Tetragonal Sc8Si from first principles

Sc8Si was derived from Hf8Si (I4/mmm; itself a constructed crystal) by replacing Hf by Sc.

How was it computed?
Our DFT code relaxed the cell in r2SCAN, with our DFT code's soft PAW datasets, plane waves to 500 eV, Gaussian smearing of 0.1 eV. A copy was also relaxed with the hybrid HSE06 (our DFT code) and PBEsol (our DFT code).

Computing times, on virtual CPUs of a shared AMD EPYC server
Method | k-points | One run
r2SCAN (our DFT code) | 9×9×9 | 98 s on 1 CPU
PBEsol (our DFT code) | 9×9×9 | 58 s on 1 CPU
mBEEF (VASP) | 9×9×9 | not given
r2SCAN+SOC (our DFT code) | 9×9×9 | 93 s on 2 CPUs
HSE06 (our DFT code) | 9×9×9 | 50 s on 16 CPUs
HSE12 (our DFT code) | 9×9×9 | 53 s on 16 CPUs
One run is the wall time to compute the 9-atom cell from scratch, at fixed geometry with those k-points, plus any analysis of its bands, orbitals and charges, which differs between methods.

HSE06 tends to make a metal's bands too wide and its moments too large, so a GGA is often nearer to measurement. The density of states is a broadened average over interpolated bands, and can be 20% or more from the value at the Fermi level itself.

Where are the atoms?
The crystal is tetragonal (I4/mmm). Its primitive cell in JSON:
{"lattice_angstrom": [[-4.9375, 4.9375, 2.0999], [4.9375, -4.9375, 2.0999], [4.9375, 4.9375, -2.0999]], "species": ["Si", "Sc", "Sc", "Sc", "Sc", "Sc", "Sc", "Sc", "Sc"], "fractional": [[0.0, 0.0, 0.0], [0.3439, 0.3439, 0.6878], [0.6561, 0.6561, 0.3122], [0.3439, 0.6561, 0.0], [0.6561, 0.3439, 0.0], [0.0, 0.3324, 0.3324], [0.0, 0.6676, 0.6676], [0.3324, 0.0, 0.3324], [0.6676, 0.0, 0.6676]]}

What does the calculation predict?
Property | r2SCAN | HSE06 | PBEsol
Formation energy (eV/atom) | −0.112 | −0.093 | −0.130
Volume per atom (Å³) | 22.75 | 23.06 | 21.72
Bulk modulus (GPa) | 62 | n/a | 64
Density of states at E_F (states/eV per atom) | 1.63 | 1.25 | 1.71
Shear modulus (GPa) | 28 | n/a | 31
Debye temperature from elasticity (K) | 353 | n/a | 362

It has no band gap in r2SCAN, and the states at the Fermi level are mainly Sc d. It has none in HSE06 or HSE12 either.

What is known of its stability?
At 0 K, PBEsol finds no imaginary vibration at the zone centre.